Relaxed surfaces of Sc9Ga3O2 (P-3m1)

Miller indices refer to the conventional cell with roughly a = 6.2 Å, c = 7.6 Å. A slab's termination, or an adsorbate's site, needn't be the most stable one. Unless it was free, the lattice is the bulk crystal's, which may come from another functional.

A (11-22) slab (15 Ga, 10 O and 45 Sc atoms, net moment 23.4 μB), relaxed in r2SCAN with the first 28 atoms held:
70
Lattice="9.7527 0 0 0 10.6834 0 0 0 26.45" pbc="T T F"
Sc 4.876 2.671 11.033
Sc 4.876 8.013 11.033
Ga 7.802 3.561 11.432
O 2.947 8.903 11.449
Sc 7.807 8.914 11.436
Sc 0.977 4.457 11.818
Sc 0.964 9.799 11.833
Sc 3.901 0 12.228
Ga 3.901 5.342 12.228
Sc 6.838 0.885 12.622
Sc 6.826 6.226 12.638
O 4.855 1.781 13.007
Sc 9.748 1.769 13.02
Ga 0 7.122 13.024
Sc 2.926 2.671 13.422
Sc 2.926 8.013 13.422
O 0.997 3.561 13.838
Sc 5.857 3.573 13.824
Ga 5.852 8.903 13.821
Sc 8.766 4.457 14.222
Sc 8.779 9.799 14.207
Ga 1.951 0 14.617
Sc 1.951 5.342 14.617
Sc 4.875 0.885 15.027
Sc 4.888 6.226 15.011
Ga 7.802 1.781 15.413
O 2.904 7.122 15.395
Sc 7.797 7.111 15.409
Sc 7.714 0.041 7.581
Ga 7.964 5.397 7.787
Sc 0.873 6.698 7.795
Sc 0.894 0.774 7.96
Sc 4.053 1.658 8.287
O 8.773 1.784 8.271
Ga 3.823 7.038 8.549
Sc 6.721 7.959 8.507
Sc 6.922 2.838 8.554
Sc 0.022 3.618 8.95
O 4.915 3.487 9.055
Ga 9.671 9.027 9.179
Sc 2.95 4.428 9.346
Sc 3 9.633 9.31
Sc 5.823 5.355 9.71
Ga 5.86 10.68 9.881
Sc 8.772 6.272 10.214
Sc 8.736 0.928 10.31
Ga 1.986 1.77 10.582
Sc 1.942 7.097 10.627
O 6.79 7.142 10.605
Sc 0.955 8.038 15.744
Sc 0.926 2.661 15.791
Sc 3.892 8.958 16.137
Ga 3.897 3.566 16.252
O 8.787 8.892 16.295
Sc 6.908 4.494 16.624
Sc 6.799 9.718 16.689
Ga 0.054 5.317 16.908
Sc 9.733 0.009 17.135
Sc 2.879 0.881 17.468
Sc 2.856 6.418 17.521
Ga 5.876 7.118 17.634
Sc 5.814 1.73 17.813
O 0.9 1.855 17.783
Sc 8.903 7.793 18.179
Sc 8.742 2.821 18.252
Ga 1.894 8.952 18.309
Sc 1.959 3.627 18.494
O 6.763 3.426 18.557
Sc 5.087 4.61 18.869
Sc 4.589 9.184 19.023

A (11-21) slab (12 Ga, 8 O and 36 Sc atoms, net moment 19.9 μB), relaxed in r2SCAN with the first 22 atoms held:
56
Lattice="9.7527 0 0 3.9012 8.9384 0 0 0 26.3211" pbc="T T F"
O 4.898 1.078 11.268
Sc 9.758 1.061 11.269
Sc 6.838 5.534 11.25
Sc 4.876 3.192 11.733
Ga 11.703 7.662 11.733
Sc 2.915 0.851 12.216
O 4.855 5.306 12.198
Sc 9.748 5.324 12.197
Ga 7.802 2.98 12.685
Sc 4.875 7.462 12.687
Sc 5.852 0.639 13.161
Sc 2.926 5.108 13.161
Sc 10.729 2.754 13.634
Ga 7.802 7.236 13.636
Sc 8.789 0.426 14.106
Sc 5.857 4.891 14.124
O 10.75 4.909 14.123
Ga 3.901 2.554 14.588
Sc 10.728 7.023 14.588
Sc 1.946 0.216 15.053
O 6.805 0.199 15.054
Sc 8.766 4.682 15.071
Sc 4.861 6.486 7.542
Sc 3.106 4.051 8.039
Ga 9.784 8.356 8.316
Sc 1.023 1.549 8.45
Sc 7.762 6.396 8.367
O 2.966 6.18 8.474
Sc 12.511 8.318 8.826
Ga 5.797 3.988 9.004
Sc 3.971 1.309 9.218
O 8.809 1.47 9.319
Sc 10.741 5.904 9.312
Sc 8.758 3.59 9.765
Ga 5.818 8.093 9.886
Sc 6.816 1.352 10.174
Sc 3.898 5.835 10.369
Ga 1.962 3.386 10.741
Sc 8.813 7.859 10.842
Sc 6.845 2.391 15.512
Ga 3.891 6.817 15.603
Sc 4.83 0.083 15.935
Sc 11.597 4.372 16.056
Ga 9.781 2.026 16.406
Sc 6.899 6.561 16.511
Sc 4.917 4.248 17.017
O 6.876 8.757 17.037
Sc 11.585 8.849 17.09
Ga 9.703 6.392 17.292
Sc 2.918 1.995 17.636
O 2.973 4.086 17.807
Sc 8.096 3.824 17.943
Sc 4.872 8.473 17.878
Ga 5.775 1.753 18.1
Sc 12.385 6.07 18.263
Sc 8.23 8.358 18.731

A (01-11) slab (9 Ga, 6 O and 27 Sc atoms, net moment 11.3 μB), relaxed in r2SCAN with the first 14 atoms held:
42
Lattice="6.1681 0 0 -3.084 9.2522 0 0 0 27.2493" pbc="T T F"
Sc 1.552 0.512 11.812
Sc 4.616 0.512 11.812
O 0 5.117 11.819
Sc 0 7.208 12.536
Ga 3.084 7.196 12.53
Sc -1.542 4.626 13.257
Sc 1.542 4.626 13.257
Sc 3.084 2.044 13.978
Ga 0 2.056 13.984
O 3.084 4.135 14.695
Sc -1.532 8.74 14.703
Sc 1.532 8.74 14.703
Ga 0 6.168 15.438
Sc 3.084 6.168 15.438
Sc -1.483 6.869 7.514
Sc 1.483 6.869 7.514
O 3.084 2.136 7.715
Sc 3.084 4.101 8.012
Ga 0 4.239 8.269
Sc 1.537 1.421 8.718
Sc 4.631 1.421 8.718
Ga 0 8.203 9.688
Sc 3.084 8.159 9.779
O 0 1.047 10.259
Sc -1.548 5.602 10.317
Sc 1.548 5.602 10.317
Sc 0 3.066 11.008
Ga 3.084 3.085 11.071
Sc 1.535 3.646 16.21
Sc 4.633 3.646 16.21
O 3.084 8.204 16.167
Sc 0 1.057 16.847
Ga 3.084 1.042 16.899
Sc -1.593 7.706 17.684
Sc 1.593 7.706 17.684
Ga 3.084 5.086 18.197
Sc 0 5.232 18.487
O 0 7.292 18.957
Sc 1.565 2.494 19.061
Sc 4.603 2.494 19.061
Ga 0 0.158 19.539
Sc 0 9.097 19.904

A (10-13) slab (15 Ga, 10 O and 45 Sc atoms, net moment 25.4 μB), relaxed in r2SCAN:
70
Lattice="6.1681 0 0 3.084 17.7165 0 0 0 26.2887" pbc="T T F"
Sc 4.855 15.219 7.629
Sc 6.18 3.139 7.823
Ga 3.148 2.589 8.072
O 6.073 16.683 8.326
Sc 1.534 7.719 8.375
Sc 4.666 7.663 8.365
Sc 4.71 0.113 8.579
Sc 2.806 13.123 8.569
Ga 6.068 12.933 8.792
Sc 1.636 0.436 8.951
O 6.121 9.153 8.971
Sc 3.108 5.16 9.168
Ga 6.204 5.459 9.481
Sc 4.554 10.535 9.544
Sc 7.582 10.575 9.587
Ga 3.168 15.601 10.131
Sc 6.341 15.59 10.125
Sc 4.608 2.819 10.434
O 3.011 11.85 10.37
Sc 1.474 2.999 10.55
Ga 3.091 8.053 10.833
Sc 6.183 8.152 10.921
O 3.125 4.312 11.241
Sc 4.558 13.197 11.22
Sc 7.637 13.138 11.358
Sc 6.149 0.461 11.565
Ga 3.088 0.529 11.674
Sc 4.665 5.637 11.956
Sc 1.597 5.682 11.985
Sc 3.03 10.714 12.304
Ga 6.133 10.758 12.371
O 6.194 6.959 12.749
Sc 4.689 15.847 12.753
Sc 7.724 15.801 12.83
Sc 3.127 3.221 13.144
Ga 6.173 3.221 13.144
Sc 1.605 8.312 13.536
Sc 4.64 8.358 13.459
O 3.11 17.2 13.539
Ga 3.049 13.402 13.918
Sc 6.114 13.445 13.984
Sc 1.597 0.76 14.304
Sc 4.665 0.806 14.333
Ga 3.088 5.913 14.615
Sc 6.149 5.982 14.723
Sc 4.553 11.021 14.931
O 3.125 2.13 15.048
Sc 7.642 10.962 15.068
Sc 3.099 16.007 15.368
Ga 6.175 16.106 15.456
Sc 1.474 3.443 15.739
Sc 4.608 3.623 15.855
O 6.095 12.309 15.919
Sc 3.257 8.569 16.164
Ga 6.252 8.558 16.158
Sc 4.498 13.584 16.702
Sc 7.638 13.624 16.745
Ga 6.204 0.984 16.808
Sc 3.108 1.283 17.121
Sc 1.636 6.007 17.338
O 3.037 15.006 17.317
Ga 2.984 11.226 17.497
Sc 4.71 6.329 17.71
Sc 5.89 11.036 17.72
Sc 4.618 16.44 17.913
Sc 7.75 16.496 17.924
O 2.989 7.476 17.963
Ga 3.148 3.854 18.216
Sc 6.18 3.303 18.466
Sc 1.77 8.94 18.66

A (10-10) slab (6 Ga, 4 O and 18 Sc atoms, net moment 9.4 μB), relaxed in r2SCAN with the first 9 atoms held:
28
Lattice="6.1681 0 0 0 7.5545 0 0 0 24.6988" pbc="T T F"
Ga 0 2.518 11.011
Sc 3.084 2.525 11.023
O 0 6.323 11.011
Sc 1.552 5.03 11.907
Sc 4.616 5.03 11.907
Sc 0 0 12.792
Ga 3.084 0 12.792
Sc 1.552 2.525 13.676
Sc 4.616 2.525 13.676
Sc 3.084 7.365 7.546
Ga 0 0.206 7.743
Sc 1.559 2.507 8.283
Sc 4.609 2.507 8.283
Sc 0 5.157 9.104
O 3.084 1.247 9.224
Ga 3.084 5.02 9.315
Sc 1.543 0.024 10.141
Sc 4.625 0.024 10.141
Sc 3.084 5.071 14.464
O 0 1.21 14.602
Ga 0 5.016 14.567
Sc 1.587 7.536 15.496
Sc 4.581 7.536 15.496
Ga 3.084 2.547 16.217
O 3.084 6.264 16.357
Sc 0 2.324 16.503
Sc 1.562 4.877 17.046
Sc 4.606 4.877 17.046

A (01-11) slab (9 Ga, 6 O and 27 Sc atoms, net moment 13.1 μB), relaxed in r2SCAN:
42
Lattice="6.1681 0 0 -3.084 9.2522 0 0 0 27.9846" pbc="T T F"
Sc 1.982 1.419 7.786
Sc 3.114 8.292 8.107
Ga -0.075 8.075 8.322
Sc -1.536 5.593 8.817
Sc 1.487 5.552 8.845
O 0.178 1.003 8.91
Sc -0.031 2.998 9.617
Ga 3.03 3.121 9.755
Sc 4.494 0.542 10.094
O -0.041 5.069 10.355
Sc 1.45 0.413 10.571
Ga 3.044 7.132 11.004
Sc -0.012 7.145 11.09
Sc 4.544 4.626 11.762
Sc 1.462 4.582 11.85
Ga -0.025 2.061 12.535
Sc 3.078 2.044 12.583
Sc 1.6 8.76 13.112
O 3.036 4.14 13.277
Sc -1.457 8.69 13.363
Ga -0.007 6.168 13.992
Sc 3.037 6.168 13.992
Sc 4.711 3.646 14.622
O 3.036 8.196 14.708
Sc 1.6 3.576 14.873
Sc -0.006 1.04 15.402
Ga 3.059 1.023 15.449
Sc 1.462 7.754 16.134
Sc -1.624 7.71 16.223
Sc -0.012 5.191 16.894
Ga 3.044 5.204 16.981
Sc 4.534 2.671 17.414
O -0.041 7.267 17.63
Sc 1.41 2.542 17.89
Ga 3.03 9.215 18.23
Sc 3.053 0.085 18.368
O 3.263 2.081 19.075
Sc 1.487 6.784 19.139
Sc -1.536 6.743 19.167
Ga -0.075 4.261 19.663
Sc 3.114 4.044 19.878
Sc 5.066 1.664 20.198

A (11-21) slab (12 Ga, 8 O and 36 Sc atoms, net moment 17.9 μB), relaxed in r2SCAN with the first 24 atoms held:
56
Lattice="9.7527 0 0 3.9012 8.9384 0 0 0 25.8476" pbc="T T F"
O 4.898 1.078 10.794
Sc 9.758 1.061 10.795
Sc 6.838 5.534 10.777
Sc 4.876 3.192 11.259
Ga 11.703 7.662 11.259
Sc 2.915 0.851 11.742
O 4.855 5.306 11.725
Sc 9.748 5.324 11.724
Ga 7.802 2.98 12.211
Sc 4.875 7.462 12.214
Sc 5.852 0.639 12.687
Sc 2.926 5.108 12.687
Sc 10.729 2.754 13.161
Ga 7.802 7.236 13.163
Sc 8.789 0.426 13.632
O 10.75 4.909 13.649
Sc 5.857 4.891 13.65
Ga 3.901 2.554 14.115
Sc 10.728 7.023 14.115
Sc 1.946 0.216 14.579
O 6.805 0.199 14.58
Sc 8.766 4.682 14.597
Sc 6.826 2.354 15.069
Ga 3.901 6.81 15.067
Sc 3.205 4.162 7.594
Ga 9.725 8.322 7.814
Sc 7.467 6.446 7.917
Sc 1.021 1.679 8.001
O 2.861 6.153 8.056
Sc 12.639 8.261 8.174
Ga 5.829 3.884 8.629
Sc 3.972 1.349 8.763
Sc 10.676 5.931 8.84
O 8.815 1.427 8.857
Sc 8.69 3.6 9.285
Ga 5.815 8.183 9.504
Sc 6.834 1.254 9.679
Sc 3.99 5.878 9.808
Ga 1.952 3.395 10.279
Sc 8.766 7.848 10.342
Sc 11.663 4.445 15.519
Sc 8.749 8.929 15.451
Ga 9.788 2.112 16.008
Sc 6.845 6.579 16.035
Sc 4.847 4.274 16.513
O 6.881 8.713 16.551
Sc 11.605 8.831 16.628
Ga 9.735 6.301 16.91
Sc 3.038 1.943 16.959
O 2.867 4.048 17.394
Sc 7.842 3.825 17.539
Sc 4.918 8.683 17.505
Ga 5.761 1.719 17.622
Sc 2.76 6.155 17.861
Sc 8.171 8.365 18.295
Sc 10.764 3.694 18.388
